Relaxed structures from a DFT study of Si5H12 adsorbed on hydroxylated α-Al2O3(0001), with 15.3 bridging OH per nm²

They can include metastable forms and reference structures, such as a clean host or a free molecule. Learned potentials proposed many of the starting structures, and made any amorphous part.

The free adsorbate (12 H and 5 Si atoms), relaxed in r2SCAN+rVV10:
17
pbc="F F F"
Si 0.001 -0.001 0.001
Si -1.366 -0.014 1.894
H -0.897 0.995 2.878
H -2.768 0.305 1.521
H -1.341 -1.351 2.541
Si -0.77 -1.59 -1.527
H -2.164 -1.28 -1.934
H 0.086 -1.599 -2.74
H -0.745 -2.946 -0.92
Si 2.195 -0.511 0.619
H 2.256 -1.855 1.249
H 3.082 -0.506 -0.572
H 2.703 0.491 1.591
Si -0.058 2.115 -0.986
H -1.446 2.457 -1.39
H 0.807 2.147 -2.193
H 0.424 3.145 -0.031

A slab (49 Al, 33 H, 84 O and 5 Si atoms), relaxed in r2SCAN+rVV10 with the first 35 atoms held:
171
Lattice="12.5758 0 0 -6.2879 10.891 0 0 0 28" pbc="T T F"
Al 0.001 0 5
Al 8.085 1.556 5
Al 3.594 3.112 5
Al -0.897 4.668 5
Al 7.187 6.224 5
Al 2.696 7.78 5
Al -1.796 9.335 5
O 11.002 0.59 5.137
O 1.299 1.069 5.137
O 3.871 1.453 5.137
O 6.511 2.146 5.137
O 9.383 2.625 5.137
O -0.621 3.009 5.137
O 2.019 3.702 5.137
O 4.892 4.181 5.137
O 7.464 4.565 5.137
O -2.472 5.258 5.137
O 0.401 5.737 5.137
O 2.972 6.121 5.137
O 5.612 6.814 5.137
O -4.091 7.293 5.137
O -1.519 7.677 5.137
O 1.121 8.369 5.137
O 3.994 8.848 5.137
O 6.565 9.233 5.137
O -3.37 9.925 5.137
O -0.498 10.404 5.137
O 2.074 10.789 5.137
Al 5.391 1.038 6.002
Al 0.899 2.594 6.002
Al 8.984 4.149 6.002
Al 4.492 5.705 6.002
Al 0.001 7.261 6.002
Al -4.49 8.817 6.002
Al 3.594 10.373 6.002
Al 2.696 0.519 6.281
Al 10.78 2.075 6.28
Al 6.289 3.631 6.281
Al 1.797 5.187 6.281
Al -2.694 6.743 6.281
Al 5.39 8.299 6.281
Al 0.899 9.854 6.28
O 4.275 0.066 7.281
O 6.789 0.559 7.277
O 9.597 0.933 7.278
O -0.216 1.622 7.28
O 2.297 2.115 7.278
O 5.106 2.489 7.279
O 7.868 3.177 7.28
O 10.382 3.671 7.278
O 0.615 4.045 7.279
O 3.377 4.733 7.281
O 5.891 5.227 7.279
O 8.7 5.601 7.279
O -1.114 6.289 7.28
O 1.399 6.783 7.278
O 4.209 7.156 7.28
O 6.969 7.845 7.281
O -3.093 8.338 7.278
O -0.283 8.712 7.279
O 2.478 9.401 7.28
O 4.992 9.894 7.278
O -4.775 10.268 7.279
Al 8.086 1.554 8.149
Al 0.001 -0.001 8.15
Al 3.594 3.11 8.151
Al -0.897 4.666 8.151
Al 7.188 6.222 8.153
Al 2.696 7.778 8.151
Al -1.795 9.334 8.151
Al 5.387 1.037 8.611
Al 0.896 2.594 8.612
Al 8.981 4.15 8.611
Al 4.489 5.707 8.612
Al -0.002 7.261 8.611
Al -4.494 8.819 8.611
Al 3.591 10.373 8.611
O 8.36 0.12 9.463
O 11.186 0.48 9.464
O 1.112 0.964 9.466
O 3.869 1.677 9.463
O 6.694 2.033 9.465
O 9.197 2.52 9.465
O -0.623 3.233 9.464
O 2.203 3.589 9.468
O 4.706 4.078 9.466
O 7.462 4.789 9.464
O -2.287 5.145 9.466
O 0.214 5.632 9.466
O 2.97 6.344 9.464
O 5.796 6.699 9.475
O 8.297 7.189 9.467
O -1.521 7.9 9.462
O 1.304 8.257 9.468
O 3.806 8.742 9.463
O 6.563 9.455 9.464
O -3.186 9.813 9.468
O -0.684 10.299 9.466
Al 2.696 0.518 10.388
Al 10.78 2.073 10.386
Al 6.288 3.628 10.381
Al 1.797 5.185 10.388
Al -2.692 6.742 10.381
Al 5.389 8.299 10.389
Al 0.899 9.851 10.387
Al 12.554 0.021 10.721
Al 8.062 1.573 10.719
Al 3.572 3.131 10.722
Al -0.92 4.688 10.722
Al 7.166 6.244 10.727
Al 2.673 7.799 10.721
Al -1.818 9.356 10.723
O 6.937 0.443 11.609
O 9.603 1.101 11.568
O -0.424 1.541 11.629
O 2.447 1.999 11.61
O 5.115 2.657 11.565
O 7.665 3.097 11.62
O -2.046 3.556 11.612
H 8.424 3.705 11.638
O 0.62 4.212 11.57
O 3.17 4.652 11.627
O 6.055 5.107 11.631
O 8.712 5.768 11.562
O -1.322 6.21 11.626
O 1.55 6.666 11.612
O 4.215 7.325 11.569
O 6.763 7.764 11.637
O -2.943 8.222 11.609
O -0.277 8.877 11.567
O 2.273 9.321 11.627
O 5.131 9.783 11.593
H 3.027 9.935 11.646
O -4.769 10.434 11.565
O -2.22 10.876 11.629
H 4.82 0.601 11.653
H 0.33 2.155 11.651
H 3.919 5.271 11.653
H -0.57 6.825 11.65
H 7.514 8.383 11.652
H 7.331 0.159 12.437
H 2.84 1.715 12.439
H -1.646 3.268 12.436
H 6.499 4.771 12.415
H 1.946 6.386 12.441
H -2.553 7.937 12.438
H 5.481 9.526 12.449
H 9.767 1.361 12.473
H 5.271 2.929 12.47
H 0.786 4.476 12.474
H 8.92 6.023 12.461
H 4.372 7.597 12.473
H -0.109 9.132 12.474
H -4.598 10.679 12.474
H -4.535 8.75 14.03
H 8.213 3.917 14.117
H 3.843 6.212 14.13
H 4.92 4.038 14.197
H 5.632 8.991 14.289
H -2.969 5.863 14.441
Si 6.888 8.523 14.935
Si 4.666 5.292 14.951
Si 8.561 5.006 15.067
Si 6.68 6.293 15.626
H 7.08 9.366 16.148
H 3.882 4.933 16.163
H 9.142 4.406 16.296
Si 6.612 6.368 17.96
H 5.475 7.21 18.418
H 6.442 5.001 18.517
H 7.872 6.945 18.496

A slab (49 Al, 33 H, 84 O and 5 Si atoms), relaxed in r2SCAN+rVV10 with the first 35 atoms held:
171
Lattice="12.5758 0 0 -6.2879 10.891 0 0 0 28" pbc="T T F"
Al 0.001 0 5
Al 8.085 1.556 5
Al 3.594 3.112 5
Al -0.897 4.668 5
Al 7.187 6.224 5
Al 2.696 7.78 5
Al -1.796 9.335 5
O 11.002 0.59 5.137
O 1.299 1.069 5.137
O 3.871 1.453 5.137
O 6.511 2.146 5.137
O 9.383 2.625 5.137
O -0.621 3.009 5.137
O 2.019 3.702 5.137
O 4.892 4.181 5.137
O 7.464 4.565 5.137
O -2.472 5.258 5.137
O 0.401 5.737 5.137
O 2.972 6.121 5.137
O 5.612 6.814 5.137
O -4.091 7.293 5.137
O -1.519 7.677 5.137
O 1.121 8.369 5.137
O 3.994 8.848 5.137
O 6.565 9.233 5.137
O -3.37 9.925 5.137
O -0.498 10.404 5.137
O 2.074 10.789 5.137
Al 5.391 1.038 6.002
Al 0.899 2.594 6.002
Al 8.984 4.149 6.002
Al 4.492 5.705 6.002
Al 0.001 7.261 6.002
Al -4.49 8.817 6.002
Al 3.594 10.373 6.002
Al 2.696 0.519 6.281
Al 10.78 2.075 6.281
Al 6.289 3.631 6.281
Al 1.797 5.187 6.281
Al -2.694 6.743 6.281
Al 5.39 8.299 6.281
Al 0.899 9.854 6.281
O 4.275 0.066 7.281
O 6.789 0.559 7.278
O 9.598 0.933 7.279
O -0.216 1.621 7.281
O 2.297 2.115 7.278
O 5.106 2.489 7.279
O 7.869 3.177 7.28
O 10.382 3.671 7.278
O 0.615 4.044 7.279
O 3.376 4.733 7.281
O 5.89 5.227 7.278
O 8.7 5.601 7.279
O -1.115 6.289 7.28
O 1.399 6.783 7.278
O 4.208 7.156 7.279
O 6.97 7.845 7.281
O -3.092 8.338 7.278
O -0.283 8.712 7.279
O 2.479 9.401 7.28
O 4.992 9.894 7.278
O -4.775 10.268 7.279
Al 8.086 1.554 8.151
Al 3.595 3.111 8.151
Al -0.897 4.667 8.151
Al 7.188 6.222 8.151
Al 2.696 7.778 8.151
Al -1.795 9.334 8.15
Al -6.287 10.89 8.15
Al 5.388 1.038 8.611
Al 0.895 2.595 8.611
Al 8.981 4.15 8.611
Al 4.489 5.707 8.612
Al -0.002 7.262 8.611
Al -4.494 8.817 8.611
Al 3.59 10.373 8.612
O 8.36 0.121 9.464
O 11.185 0.477 9.468
O 1.113 0.966 9.466
O 3.868 1.676 9.463
O 6.695 2.034 9.466
O 9.197 2.521 9.467
O -0.623 3.232 9.464
O 2.202 3.588 9.473
O 4.704 4.077 9.466
O 7.462 4.789 9.462
O -2.289 5.145 9.468
O 0.213 5.631 9.464
O 2.97 6.343 9.464
O 5.796 6.701 9.468
O 8.299 7.188 9.466
O -1.521 7.9 9.463
O 1.305 8.259 9.466
O 3.807 8.743 9.467
O 6.563 9.456 9.463
O -3.187 9.812 9.466
O -0.685 10.3 9.466
Al 2.695 0.516 10.382
Al 10.78 2.073 10.388
Al 6.29 3.631 10.383
Al 1.796 5.186 10.388
Al -2.693 6.74 10.388
Al 5.391 8.296 10.388
Al 0.899 9.852 10.387
Al 12.555 0.019 10.721
Al 8.062 1.576 10.723
Al 3.572 3.131 10.723
Al -0.921 4.687 10.721
Al 7.165 6.245 10.722
Al 2.672 7.8 10.723
Al -1.819 9.353 10.721
O 6.935 0.445 11.61
H 4.83 0.593 11.641
O 9.602 1.099 11.569
O -0.424 1.54 11.627
O 2.461 1.996 11.629
O 5.117 2.658 11.561
O 7.662 3.098 11.629
O -2.044 3.554 11.611
O 0.622 4.212 11.568
O 3.169 4.651 11.632
O 6.042 5.111 11.607
H 3.92 5.27 11.649
O 8.706 5.766 11.567
O -1.32 6.208 11.628
O 1.542 6.669 11.6
H -0.567 6.823 11.647
O 4.213 7.321 11.569
O 6.763 7.765 11.629
O -2.944 8.222 11.609
O -0.278 8.88 11.568
O 2.271 9.321 11.629
O 5.143 9.778 11.611
O -4.766 10.434 11.563
O -2.217 10.877 11.625
H 0.325 2.159 11.651
H 8.415 3.712 11.651
H 7.516 8.381 11.652
H 3.023 9.936 11.653
H 7.326 0.162 12.44
H 2.906 1.667 12.415
H -1.648 3.275 12.441
H 6.439 4.823 12.433
H 1.908 6.404 12.447
H -2.551 7.939 12.438
H 5.538 9.494 12.439
H 9.767 1.363 12.474
H 5.294 2.901 12.469
H 0.778 4.487 12.472
H 8.874 6.021 12.474
H 4.382 7.578 12.475
H -0.111 9.135 12.475
H -4.607 10.702 12.468
H 5.03 1.342 13.998
H 4.599 5.274 14
H 1.26 0.93 14.116
H 0.201 3.113 14.143
H 2.256 5.842 14.326
Si 0.989 2.137 14.934
Si 3.46 5.23 14.947
Si 4.781 1.617 15.437
Si 2.982 3.076 15.743
H 6.011 2.206 16.028
H 4.498 0.326 16.117
H 0.164 1.711 16.096
H 3.811 6.07 16.126
Si 2.693 3.311 18.05
H 1.57 4.245 18.328
H 2.378 1.999 18.67
H 3.924 3.855 18.679

A slab (49 Al, 33 H, 84 O and 5 Si atoms), relaxed in r2SCAN+rVV10 with the first 35 atoms held:
171
Lattice="12.5758 0 0 -6.2879 10.891 0 0 0 28" pbc="T T F"
Al 0.001 0 5
Al 8.085 1.556 5
Al 3.594 3.112 5
Al -0.897 4.668 5
Al 7.187 6.224 5
Al 2.696 7.78 5
Al -1.796 9.335 5
O 11.002 0.59 5.137
O 1.299 1.069 5.137
O 3.871 1.453 5.137
O 6.511 2.146 5.137
O 9.383 2.625 5.137
O -0.621 3.009 5.137
O 2.019 3.702 5.137
O 4.892 4.181 5.137
O 7.464 4.565 5.137
O -2.472 5.258 5.137
O 0.401 5.737 5.137
O 2.972 6.121 5.137
O 5.612 6.814 5.137
O -4.091 7.293 5.137
O -1.519 7.677 5.137
O 1.121 8.369 5.137
O 3.994 8.848 5.137
O 6.565 9.233 5.137
O -3.37 9.925 5.137
O -0.498 10.404 5.137
O 2.074 10.789 5.137
Al 5.391 1.038 6.002
Al 0.899 2.594 6.002
Al 8.984 4.149 6.002
Al 4.492 5.705 6.002
Al 0.001 7.261 6.002
Al -4.49 8.817 6.002
Al 3.594 10.373 6.002
Al 2.696 0.519 6.281
Al 10.78 2.075 6.281
Al 6.289 3.631 6.281
Al 1.797 5.187 6.281
Al -2.694 6.743 6.281
Al 5.391 8.299 6.281
Al 0.899 9.854 6.281
O 4.275 0.066 7.281
O 6.789 0.559 7.278
O 9.598 0.933 7.279
O -0.216 1.622 7.281
O 2.297 2.116 7.279
O 5.106 2.489 7.279
O 7.869 3.177 7.281
O 10.382 3.671 7.278
O 0.615 4.045 7.279
O 3.377 4.733 7.281
O 5.89 5.226 7.279
O 8.699 5.601 7.279
O -1.114 6.289 7.28
O 1.399 6.783 7.278
O 4.208 7.156 7.279
O 6.97 7.845 7.281
O -3.092 8.338 7.278
O -0.283 8.712 7.279
O 2.479 9.401 7.28
O 4.992 9.894 7.278
O -4.774 10.268 7.279
Al 0.002 -0.001 8.15
Al 8.086 1.554 8.151
Al 3.595 3.11 8.152
Al -0.897 4.667 8.15
Al 7.187 6.222 8.152
Al 2.696 7.778 8.15
Al -1.795 9.334 8.152
Al 5.388 1.038 8.612
Al 0.896 2.594 8.612
Al 8.98 4.15 8.611
Al 4.489 5.706 8.612
Al -0.002 7.262 8.612
Al -4.493 8.817 8.611
Al 3.59 10.374 8.611
O 8.36 0.121 9.464
O 11.185 0.477 9.467
O 1.113 0.964 9.465
O 3.868 1.677 9.462
O 6.695 2.034 9.467
O 9.197 2.521 9.466
O -0.622 3.233 9.464
O 2.202 3.59 9.473
O 4.703 4.077 9.468
O 7.461 4.788 9.464
O -2.289 5.146 9.467
O 0.214 5.633 9.466
O 2.97 6.343 9.465
O 5.797 6.701 9.468
O 8.298 7.188 9.466
O -1.521 7.9 9.464
O 1.305 8.258 9.468
O 3.807 8.744 9.464
O 6.564 9.456 9.463
O -3.186 9.813 9.468
O -0.684 10.299 9.467
Al 2.696 0.517 10.385
Al 10.78 2.073 10.386
Al 6.29 3.628 10.386
Al 1.797 5.186 10.39
Al -2.695 6.742 10.387
Al 5.392 8.297 10.385
Al 0.9 9.853 10.388
Al 12.555 0.019 10.721
Al 8.063 1.576 10.723
Al 3.572 3.13 10.724
Al -0.922 4.688 10.72
Al 7.164 6.243 10.724
Al 2.675 7.801 10.72
Al -1.818 9.355 10.723
O 6.938 0.443 11.61
O 9.604 1.1 11.568
O -0.423 1.541 11.62
O 2.45 1.998 11.613
H 0.33 2.156 11.645
O 5.115 2.652 11.563
O 7.662 3.097 11.628
O -2.044 3.555 11.612
O 0.618 4.218 11.575
O 3.171 4.649 11.64
O 6.04 5.109 11.611
O 8.706 5.766 11.568
O -1.321 6.21 11.627
O 1.552 6.668 11.609
H -0.57 6.828 11.646
O 4.217 7.325 11.561
O 6.763 7.764 11.629
O -2.944 8.223 11.61
O -0.277 8.877 11.569
O 2.273 9.321 11.628
O 5.143 9.778 11.61
O -4.768 10.437 11.57
O -2.219 10.877 11.628
H 4.822 0.601 11.65
H 8.416 3.712 11.65
H 3.924 5.266 11.651
H 7.517 8.378 11.651
H 3.025 9.937 11.651
H 7.33 0.16 12.439
H 2.854 1.698 12.431
H -1.645 3.272 12.438
H 6.435 4.814 12.434
H 1.943 6.394 12.442
H -2.552 7.939 12.439
H 5.54 9.492 12.436
H 9.77 1.362 12.473
H 5.281 2.906 12.471
H 0.755 4.52 12.473
H 8.875 6.02 12.474
H 4.384 7.586 12.466
H -0.108 9.132 12.475
H -4.596 10.698 12.474
H 0.302 2.612 13.928
H 4.02 6.14 13.99
H 0.237 6.155 14.079
H 4.875 3.882 14.249
H 2.322 1.43 14.551
Si 4.191 5.011 14.93
Si 1.256 2.353 15.032
Si 0.555 6.028 15.528
Si 2.147 4.35 15.863
H 5.076 5.467 16.037
H 1.06 7.339 16.015
H 0.526 1.667 16.132
H -0.699 5.699 16.254
Si 2.483 4.087 18.159
H 3.473 3.008 18.413
H 1.209 3.727 18.832
H 2.999 5.347 18.753

A slab (49 Al, 33 H, 84 O and 5 Si atoms), relaxed in r2SCAN+rVV10 with the first 35 atoms held:
171
Lattice="12.5758 0 0 -6.2879 10.891 0 0 0 28" pbc="T T F"
Al 0.001 0 5
Al 8.085 1.556 5
Al 3.594 3.112 5
Al -0.897 4.668 5
Al 7.187 6.224 5
Al 2.696 7.78 5
Al -1.796 9.335 5
O 11.002 0.59 5.137
O 1.299 1.069 5.137
O 3.871 1.453 5.137
O 6.511 2.146 5.137
O 9.383 2.625 5.137
O -0.621 3.009 5.137
O 2.019 3.702 5.137
O 4.892 4.181 5.137
O 7.464 4.565 5.137
O -2.472 5.258 5.137
O 0.401 5.737 5.137
O 2.972 6.121 5.137
O 5.612 6.814 5.137
O -4.091 7.293 5.137
O -1.519 7.677 5.137
O 1.121 8.369 5.137
O 3.994 8.848 5.137
O 6.565 9.233 5.137
O -3.37 9.925 5.137
O -0.498 10.404 5.137
O 2.074 10.789 5.137
Al 5.391 1.038 6.002
Al 0.899 2.594 6.002
Al 8.984 4.149 6.002
Al 4.492 5.705 6.002
Al 0.001 7.261 6.002
Al -4.49 8.817 6.002
Al 3.594 10.373 6.002
Al 2.696 0.519 6.281
Al 10.78 2.075 6.281
Al 6.289 3.631 6.281
Al 1.797 5.187 6.281
Al -2.694 6.743 6.281
Al 5.39 8.299 6.281
Al 0.899 9.854 6.28
O 4.275 0.065 7.28
O 6.788 0.559 7.277
O 9.598 0.933 7.279
O -0.216 1.621 7.281
O 2.297 2.115 7.278
O 5.106 2.489 7.278
O 7.868 3.177 7.28
O 10.382 3.671 7.278
O 0.615 4.045 7.279
O 3.377 4.733 7.281
O 5.89 5.227 7.278
O 8.699 5.601 7.279
O -1.114 6.289 7.28
O 1.399 6.783 7.278
O 4.208 7.156 7.279
O 6.97 7.845 7.281
O -3.092 8.338 7.278
O -0.283 8.712 7.279
O 2.479 9.4 7.28
O 4.992 9.895 7.279
O -4.775 10.268 7.279
Al 8.086 1.555 8.15
Al 3.595 3.11 8.15
Al -0.898 4.667 8.151
Al 7.187 6.222 8.151
Al 2.696 7.778 8.151
Al -1.795 9.334 8.151
Al -6.287 10.889 8.151
Al 5.388 1.038 8.611
Al 0.896 2.594 8.61
Al 8.98 4.15 8.611
Al 4.489 5.706 8.611
Al -0.002 7.262 8.611
Al -4.494 8.817 8.611
Al 3.591 10.374 8.612
O 8.358 0.12 9.461
O 11.188 0.479 9.469
O 1.111 0.965 9.467
O 3.869 1.676 9.462
O 6.693 2.034 9.468
O 9.195 2.52 9.463
O -0.622 3.232 9.466
O 2.202 3.588 9.468
O 4.705 4.076 9.465
O 7.461 4.789 9.464
O -2.288 5.146 9.467
O 0.214 5.632 9.466
O 2.97 6.345 9.462
O 5.796 6.702 9.468
O 8.298 7.188 9.466
O -1.521 7.9 9.464
O 1.304 8.257 9.468
O 3.807 8.745 9.466
O 6.564 9.457 9.464
O -3.186 9.813 9.467
O -0.685 10.299 9.466
Al 2.696 0.517 10.382
Al 10.778 2.073 10.385
Al 6.289 3.629 10.388
Al 1.798 5.185 10.382
Al -2.694 6.74 10.387
Al 5.391 8.298 10.387
Al 0.899 9.852 10.387
Al 12.556 0.021 10.724
Al 8.061 1.576 10.721
Al 3.571 3.131 10.722
Al -0.919 4.686 10.722
Al 7.164 6.244 10.723
Al 2.673 7.8 10.722
Al -1.818 9.354 10.722
O 6.937 0.443 11.609
H 4.825 0.598 11.649
O 9.604 1.097 11.557
O -0.42 1.546 11.636
O 2.452 1.994 11.613
H 0.331 2.165 11.649
O 5.111 2.656 11.569
O 7.661 3.097 11.627
O -2.053 3.555 11.598
H 8.415 3.711 11.648
O 0.622 4.209 11.574
O 3.171 4.658 11.619
O 6.039 5.111 11.61
H 3.925 5.272 11.642
O 8.705 5.768 11.569
O -1.32 6.208 11.628
O 1.548 6.666 11.609
O 4.214 7.324 11.567
O 6.763 7.766 11.629
O -2.943 8.222 11.609
O -0.277 8.877 11.568
O 2.271 9.321 11.628
O 5.142 9.78 11.611
H 3.024 9.936 11.649
O -4.766 10.435 11.567
O -2.218 10.877 11.626
H -0.568 6.824 11.65
H 7.515 8.381 11.651
H 7.329 0.161 12.439
H 2.878 1.678 12.414
H -1.698 3.276 12.445
H 6.433 4.825 12.438
H 1.942 6.385 12.438
H -2.551 7.94 12.439
H 5.541 9.492 12.435
H 9.777 1.325 12.47
H 5.275 2.915 12.476
H 0.791 4.52 12.464
H 8.871 6.027 12.475
H 4.384 7.578 12.474
H -0.109 9.136 12.474
H -4.595 10.69 12.473
H 3.05 3.675 14.094
H 6.275 10.844 14.107
H 10.519 1.284 14.234
H 0.355 5.588 14.196
H -1.842 4.583 14.307
H 2.997 1.294 14.507
Si 11.758 0.875 14.942
Si -0.57 4.79 15.044
Si 2.675 2.631 15.081
Si 0.406 2.744 15.66
H 11.329 0.125 16.155
H 3.503 2.8 16.306
H -0.858 5.586 16.267
Si 0.316 2.668 17.994
H 0.926 1.409 18.495
H -1.095 2.726 18.457
H 1.054 3.819 18.578
